Relaxed crystal structures

YMg3N3 (P63/mmc), relaxed in r2SCAN:
{"group": "P6_3/mmc", "cell": {"a": 3.463, "c": 17.69}, "sites": [["Y", "2a", 0, 0, 0], ["Mg", "4f", "1/3", "2/3", 0.1335], ["Mg", "2d", "1/3", "2/3", 0.75], ["N", "4f", "1/3", "2/3", 0.5797], ["N", "2c", "1/3", "2/3", 0.25]]}

YMg3N3 (P-31m), relaxed in r2SCAN:
{"group": "P-31m", "cell": {"a": 6.075, "c": 5.879}, "sites": [["Y", "2c", "1/3", "2/3", 0], ["Mg", "6k", 0.316, 0, 0.6516], ["N", "6k", 0.3542, 0, 0.2609]]}

Rb2LiYH6 (Fm-3m), relaxed in r2SCAN:
{"group": "Fm-3m", "cell": {"a": 8.74}, "sites": [["Rb", "8c", 0.25, 0.25, 0.25], ["Li", "4b", 0.5, 0.5, 0.5], ["Y", "4a", 0, 0, 0], ["H", "24e", 0.2492, 0, 0]]}

Y2NH3 (Pn-3m), relaxed in r2SCAN:
{"group": "Pn-3m", "origin": 2, "cell": {"a": 5.294}, "sites": [["Y", "4b", 0, 0, 0], ["N", "2a", 0.25, 0.25, 0.25], ["H", "6d", 0.25, 0.75, 0.75]]}

Cs2NaYH6 (Fm-3m), relaxed in PBE0:
{"group": "Fm-3m", "cell": {"a": 9.252}, "sites": [["Cs", "8c", 0.25, 0.25, 0.25], ["Na", "4b", 0.5, 0.5, 0.5], ["Y", "4a", 0, 0, 0], ["H", "24e", 0.2363, 0, 0]]}

Li2YSiN3 (C2/m), relaxed in r2SCAN:
{"group": "C2/m", "cell": {"a": 5.843, "b": 9.387, "c": 5.952, "beta": 92.32}, "sites": [["Y", "4g", 0, 0.3179, 0], ["Si", "4i", 0.8957, 0, 0.1691], ["Li", "8j", 0.1836, 0.1582, 0.3941], ["N", "8j", 0.819, 0.1634, 0.2655], ["N", "4i", 0.2051, 0, 0.1251]]}

Li2YSiN3 (P-1), relaxed in r2SCAN:
{"group": "P-1", "cell": {"a": 5.385, "b": 5.641, "c": 5.876, "alpha": 90.89, "beta": 89.37, "gamma": 115.24}, "sites": [["Y", "2i", 0.6832, 0.2971, 0.0554], ["Si", "2i", 0.8793, 0.8804, 0.1683], ["N", "2i", 0.6052, 0.9271, 0.2641], ["N", "2i", 0.9633, 0.6436, 0.2727], ["N", "2i", 0.1828, 0.189, 0.1348], ["Li", "2i", 0.1688, 0.4377, 0.4004], ["Li", "2i", 0.2939, 0.9547, 0.41]]}

LiSrYMg3N4 (Pc), relaxed in PBE0:
{"group": "Pc", "cell": {"a": 6.017, "b": 7.121, "c": 6.142, "beta": 90.06}, "sites": [["Y", "2a", 0, 0.1136, 0.25], ["Sr", "2a", 0.0445, 0.623, 0.2394], ["N", "2a", 0.273, 0.1144, 0.5661], ["N", "2a", 0.3185, 0.6291, 0.5687], ["N", "2a", 0.7834, 0.1171, 0.9212], ["N", "2a", 0.7693, 0.6346, 0.8915], ["Li", "2a", 0.6759, 0.1312, 0.5826], ["Mg", "2a", 0.6691, 0.6184, 0.5597], ["Mg", "2a", 0.4128, 0.1123, 0.9038], ["Mg", "2a", 0.41, 0.6473, 0.9012]]}

LiSrYMg3N4 (Pc), relaxed in r2SCAN:
{"group": "Pc", "cell": {"a": 6.035, "b": 7.132, "c": 6.155, "beta": 90.06}, "sites": [["Y", "2a", 0, 0.1137, 0.25], ["Sr", "2a", 0.0443, 0.623, 0.2392], ["N", "2a", 0.2742, 0.1145, 0.566], ["N", "2a", 0.3192, 0.629, 0.5684], ["N", "2a", 0.7828, 0.1173, 0.9209], ["N", "2a", 0.7686, 0.6343, 0.8912], ["Li", "2a", 0.6756, 0.131, 0.5821], ["Mg", "2a", 0.6689, 0.6186, 0.5597], ["Mg", "2a", 0.4125, 0.1126, 0.9035], ["Mg", "2a", 0.4099, 0.6469, 0.901]]}

LiSrYMg3N4 (P21/m), relaxed in r2SCAN:
{"group": "P2_1/m", "cell": {"a": 6.177, "b": 3.537, "c": 12.103, "beta": 89.76}, "sites": [["Y", "2e", 0.2393, 0.25, -0.0079], ["Sr", "2e", 0.2502, 0.25, 0.4931], ["N", "2e", 0.5775, 0.25, 0.1167], ["N", "2e", 0.9123, 0.25, 0.8877], ["N", "2e", 0.9168, 0.25, 0.3577], ["N", "2e", 0.5844, 0.25, 0.6527], ["Li", "2e", 0.9289, 0.25, 0.1745], ["Mg", "2e", 0.5918, 0.25, 0.8257], ["Mg", "2e", 0.5985, 0.25, 0.3041], ["Mg", "2e", 0.9344, 0.25, 0.6974]]}

LiSrYMg3N4 (P3m1), relaxed in r2SCAN:
{"group": "P3m1", "cell": {"a": 3.551, "c": 12.074}, "sites": [["N", "1a", 0, 0, 0], ["Sr", "1c", "2/3", "1/3", 0.1604], ["N", "1b", "1/3", "2/3", 0.298], ["Y", "1a", 0, 0, 0.3967], ["N", "1c", "2/3", "1/3", 0.5316], ["Mg", "1b", "1/3", "2/3", 0.5876], ["Li", "1c", "2/3", "1/3", 0.7045], ["N", "1b", "1/3", "2/3", 0.7691], ["Mg", "1a", 0, 0, 0.8203], ["Mg", "1b", "1/3", "2/3", 0.9622]]}
